Relaxed surfaces of Zn3RaO4 (P3121)

Miller indices refer to the conventional cell with roughly a = 5.5 Å, c = 13.2 Å. A slab's termination, or an adsorbate's site, needn't be the most stable one. Unless it was free, the lattice is the bulk crystal's, which may come from another functional.

A (10-10) slab (36 O, 9 Ra and 27 Zn atoms), relaxed in r2SCAN+rVV10:
72
Lattice="5.4631 0 0 0 13.1226 0 0 0 29.9753" pbc="T T F"
Ra 3.921 10.638 8.272
O 1.825 12.214 8.517
O 2.32 8.805 8.787
O 3.046 2.363 8.93
Zn 2.917 0.507 9.066
Zn 3.358 7.326 9.172
Zn 3.207 4.103 9.48
O 2.327 5.714 9.494
Ra 0.392 2.115 9.834
O 5.115 7.318 9.893
O 4.493 12.918 9.894
Zn 0.762 11.976 10.104
Zn 1.016 8.764 10.218
Zn 0.675 5.741 10.482
O 5.293 10.293 10.601
O 4.715 4.294 10.709
O 1.741 0.083 11.348
Zn 3.703 13.101 11.732
O 2.22 8.875 11.881
Zn 3.915 9.813 11.974
Zn 3.839 3.319 12.205
Ra 3.742 6.53 12.194
O 4.691 1.553 12.446
O 1.054 6.013 12.421
O 1.939 2.992 12.546
Zn 1.139 1.217 12.901
O 3.813 11.583 12.953
Ra 0.998 11.036 13.2
Zn 1.198 7.776 13.3
O 4.969 8.727 13.398
Zn 0.946 4.397 13.559
O 4.419 4.473 13.849
O 1.713 0.22 14.549
O 2.559 7.214 14.651
Zn 3.348 12.084 14.787
Ra 3.604 2.187 14.988
Zn 3.783 8.748 14.988
Zn 3.348 5.413 15.188
O 2.559 10.283 15.324
O 1.713 4.155 15.426
O 4.419 13.024 16.126
Zn 0.946 13.1 16.417
O 4.969 8.77 16.577
Zn 1.198 9.721 16.676
Ra 0.998 6.461 16.776
O 3.813 5.914 17.022
Zn 1.139 3.157 17.075
O 1.939 1.382 17.43
O 4.691 2.821 17.529
O 1.054 11.484 17.554
Zn 3.839 1.055 17.77
Ra 3.742 10.966 17.781
Zn 3.915 7.684 18.001
O 2.22 8.622 18.094
Zn 3.703 4.396 18.244
O 1.741 4.291 18.627
O 4.715 0.081 19.266
O 5.293 7.204 19.374
Zn 0.675 11.756 19.493
Zn 1.016 8.733 19.757
Zn 0.762 5.521 19.871
Ra 0.392 2.259 20.141
O 4.493 4.579 20.081
O 5.115 10.178 20.083
Zn 3.207 0.272 20.495
O 2.327 11.783 20.481
Zn 3.358 10.17 20.804
Zn 2.917 3.867 20.909
O 3.046 2.011 21.046
O 2.32 8.692 21.188
O 1.825 5.283 21.458
Ra 3.921 6.858 21.703

A (11-22) slab (60 O, 15 Ra and 45 Zn atoms), relaxed in r2SCAN+rVV10 with the first 42 atoms held:
120
Lattice="9.4624 0 0 0 14.2144 0 0 0 28.8307" pbc="T T F"
O 1.982 5.204 12.136
O 7.865 2.252 12.152
O 9.112 11.369 12.37
O 5.978 11.611 12.432
Zn 3.25 6.698 12.531
O 2.749 13.12 12.473
Ra 7.759 13.756 12.65
O 4.279 3.422 13.004
Zn 6.635 7.647 13.044
Zn 1.786 0.5 13.247
O 8.215 6.295 13.178
O 5.081 6.509 13.305
Ra 0 8.752 13.288
Zn 4.731 1.546 13.525
Zn 2.828 9.704 13.9
O 2.435 7.73 14.037
Zn 7.676 2.48 14.072
Zn 6.213 10.736 14.213
Ra 1.703 3.58 14.331
O 0.453 13.759 14.348
Zn 4.849 4.755 14.406
Zn 9.345 11.824 14.39
O 7.028 8.94 14.541
O 6.329 0.974 14.579
O 3.134 1.202 14.673
O 6.713 4.154 14.658
O 4.381 10.32 14.892
O 1.247 10.561 14.954
O 7.48 12.07 14.994
Zn 7.981 5.648 15.053
Ra 3.028 12.706 15.171
O 9.01 2.372 15.525
Zn 1.903 6.597 15.565
O 3.484 5.245 15.7
O 0.35 5.46 15.827
Ra 4.731 7.702 15.81
Zn 6.517 13.664 15.769
Zn 0 0.496 16.047
Zn 7.559 8.654 16.422
Zn 2.945 1.431 16.594
O 7.166 6.68 16.559
Zn 1.481 9.686 16.734
O 4.363 5.471 8.065
Zn 4.775 3.838 8.843
Ra 1.892 5.572 9.048
O 2.587 9.703 9.023
Zn 7.692 4.483 9.266
Zn 2.449 11.505 9.28
O 6.406 3.081 9.415
Zn 5.004 6.557 9.437
O 0.311 1.387 9.458
O 7.016 10.909 9.541
Zn 6.115 12.534 9.491
Zn 9.104 13.86 9.523
O 6.919 6.279 9.567
O 3.197 3.338 9.747
O 4.208 12.426 9.831
O 7.23 14.026 9.848
Ra 2.811 0.686 9.872
O 1.091 12.654 9.918
Zn 8.048 7.61 10.313
O 9.174 4.435 10.427
Zn 1.913 8.706 10.466
Zn 6.502 1.482 10.557
O 3.619 7.216 10.597
Ra 4.832 9.736 10.598
O 0.447 7.456 10.676
Zn 0.005 2.488 10.971
Zn 7.664 10.782 11.282
Zn 2.931 3.513 11.598
O 7.215 8.764 11.568
Zn 1.467 11.787 11.748
O 5.125 0.664 11.754
Zn 4.582 12.919 11.819
Ra 6.443 4.559 11.919
Zn 0.168 5.768 11.861
O 2.328 9.979 12.012
O 1.626 2.018 12.076
Ra 6.349 2.568 16.783
Zn 0.171 3.71 16.921
Zn 4.635 10.736 16.948
O 5.243 12.669 16.878
O 2.268 7.888 16.989
O 7.802 0.176 17.21
O 1.565 14.14 17.163
O 1.996 3.071 17.329
O 9.11 9.254 17.401
O 6.073 9.566 17.49
Ra 7.952 11.654 17.517
Zn 3.266 4.614 17.556
O 2.801 10.887 17.593
O 8.149 4.208 18.036
Zn 6.592 5.549 18.011
O 4.287 1.232 18.078
O 5.068 4.407 18.349
Zn 1.809 12.483 18.288
Ra 9.392 6.704 18.507
Zn 4.62 13.502 18.53
Zn 2.776 7.806 18.865
Zn 7.147 0.381 19.011
O 2.524 5.754 19.063
Zn 6.181 8.586 19.234
Zn 4.826 2.653 19.438
O 0.423 11.678 19.389
O 6.832 6.764 19.501
Zn 9.396 9.793 19.489
O 3.169 13.026 19.626
O 6.713 2.083 19.69
Zn 8.222 3.217 19.685
Ra 1.87 1.104 19.751
O 4.328 8.357 19.839
O 6.353 13.069 19.785
O 1.33 8.623 19.936
Zn 1.92 4.216 19.996
O 7.511 9.823 20.209
Zn 6.999 11.513 20.355
O 0.39 3.308 20.488
Ra 2.98 10.57 20.499
O 3.446 3.198 20.58
Ra 4.754 5.845 20.711

A (0001) slab (24 O, 6 Ra and 18 Zn atoms), relaxed in r2SCAN+rVV10:
48
Lattice="5.4631 0 0 0 9.4624 0 0 0 29.0426" pbc="T T F"
O 3.117 1.946 7.981
Zn 3.753 0.259 8.343
O 4.94 8.335 8.428
Zn 4.054 3.053 9.035
O 5.258 4.296 9.529
Zn 0.883 8.045 9.52
O 2.491 8.962 9.691
Ra 3.635 6.44 9.92
Ra 1.173 1.856 9.987
O 3.91 1.948 10.885
O 1.059 6.686 10.881
Zn 0.49 4.846 11.278
Zn 3.357 0.146 11.37
O 1.554 3.469 12.175
O 4.293 8.154 12.205
O 1.564 0.38 12.396
Zn 3.546 3.241 12.351
O 4.26 5.102 12.384
Zn 0.794 7.997 12.41
Zn 3.593 6.635 13.348
Zn 0.862 1.905 13.353
O 4.511 2.452 13.907
O 1.783 7.191 13.909
Ra 0.677 4.734 14.492
Ra 3.408 9.46 14.55
O 1.779 2.279 15.135
O 4.514 7.003 15.133
Zn 3.594 2.826 15.689
Zn 0.861 7.559 15.695
O 4.296 4.351 16.646
Zn 3.525 6.196 16.632
Zn 0.814 1.49 16.692
O 1.529 9.092 16.659
O 1.561 6.04 16.838
O 4.286 1.262 16.867
Zn 0.625 4.585 17.673
Zn 3.222 9.348 17.765
O 1.178 2.783 18.158
O 3.791 7.508 18.162
Ra 3.904 2.875 19.055
Ra 0.903 7.754 19.123
O 5.223 5.232 19.352
O 2.526 0.435 19.513
Zn 3.615 6.149 19.522
Zn 1.323 1.679 20.007
O 2.209 5.858 20.615
Zn 1.021 4.472 20.699
O 0.385 2.785 21.061

A (10-10) slab (60 O, 15 Ra and 45 Zn atoms), relaxed in r2SCAN+rVV10 with the first 46 atoms held:
120
Lattice="5.4631 0 0 0 13.1226 0 0 0 39.4377" pbc="T T F"
Zn 3.333 5.447 15.105
O 1.642 4.251 15.338
O 2.55 10.28 15.44
O 4.339 12.999 16.235
Zn 0.855 0 16.469
O 4.945 8.872 16.585
Ra 0.983 6.561 16.691
Zn 1.167 9.821 16.774
Zn 0.963 3.301 16.891
O 3.796 5.906 16.97
O 1.849 1.532 17.284
O 4.58 2.843 17.422
O 1.064 11.591 17.737
Zn 3.695 1.073 17.815
Zn 3.898 7.676 17.933
Ra 3.715 10.936 18.015
O 2.214 8.625 18.121
Zn 3.587 4.374 18.237
O 1.607 4.498 18.472
O 5.282 7.217 19.266
O 4.374 0.124 19.369
Zn 0.601 12.05 19.601
Ra 0.765 2.187 19.719
Zn 1.021 8.748 19.719
Zn 0.601 5.447 19.836
O 4.374 4.251 20.069
O 5.282 10.28 20.171
O 1.607 12.999 20.966
Zn 3.587 0 21.2
O 2.214 8.872 21.316
Ra 3.715 6.561 21.422
Zn 3.898 9.821 21.505
Zn 3.695 3.301 21.622
O 1.064 5.906 21.701
O 4.58 1.532 22.015
O 1.849 2.843 22.154
Zn 0.963 1.073 22.547
O 3.796 11.591 22.468
Zn 1.167 7.676 22.664
Ra 0.983 10.936 22.747
O 4.945 8.625 22.853
Zn 0.855 4.374 22.969
O 4.339 4.498 23.203
O 2.55 7.217 23.997
O 1.642 0.124 24.1
Zn 3.333 12.05 24.333
Ra 3.901 10.621 8.29
O 1.801 12.192 8.548
O 2.291 8.783 8.762
O 3.029 2.329 8.934
Zn 2.907 0.479 9.085
Zn 3.334 7.3 9.117
Zn 3.196 4.078 9.448
O 2.308 5.685 9.437
O 5.096 7.305 9.831
Ra 0.382 2.083 9.866
O 4.466 12.885 9.935
Zn 0.739 11.95 10.138
Zn 0.998 8.754 10.199
Zn 0.653 5.726 10.419
O 5.271 10.268 10.622
O 4.692 4.276 10.687
O 1.712 0.037 11.397
Zn 3.672 13.065 11.775
O 2.206 8.884 11.859
Zn 3.9 9.817 11.994
Ra 3.732 6.537 12.136
Zn 3.785 3.297 12.182
O 1.039 6.016 12.359
O 4.648 1.537 12.452
O 1.882 2.952 12.517
Zn 1.082 1.18 12.929
O 3.795 11.567 13.031
Ra 0.988 11.006 13.248
Zn 1.188 7.769 13.252
O 4.958 8.709 13.398
Zn 0.892 4.394 13.479
O 4.369 4.457 13.791
O 1.638 0.179 14.59
O 2.577 7.245 14.587
Zn 3.31 12.055 14.885
Ra 3.516 2.169 14.976
Zn 3.773 8.784 14.99
Zn 3.773 8.713 24.448
Ra 3.516 2.205 24.462
Zn 3.31 5.441 24.553
O 1.638 4.195 24.847
O 2.577 10.252 24.851
O 4.369 13.04 25.646
O 4.958 8.788 26.039
Zn 0.892 13.103 25.959
Ra 0.988 6.491 26.19
Zn 1.188 9.728 26.186
O 3.795 5.93 26.407
Zn 1.082 3.194 26.509
O 1.882 1.422 26.921
O 4.648 2.838 26.985
O 1.039 11.481 27.079
Zn 3.785 1.077 27.256
Ra 3.732 10.96 27.302
Zn 3.9 7.679 27.444
O 2.206 8.613 27.579
Zn 3.672 4.431 27.663
O 1.712 4.337 28.041
O 4.692 0.098 28.75
O 5.271 7.229 28.816
Zn 0.653 11.771 29.018
Zn 0.998 8.743 29.239
Zn 0.739 5.547 29.299
O 4.466 4.611 29.502
Ra 0.382 2.291 29.571
O 5.096 10.192 29.606
Zn 3.196 0.296 29.989
O 2.308 11.811 30
Zn 3.334 10.197 30.321
Zn 2.907 3.895 30.353
O 3.029 2.045 30.503
O 2.291 8.714 30.675
O 1.801 5.305 30.889
Ra 3.901 6.876 31.148
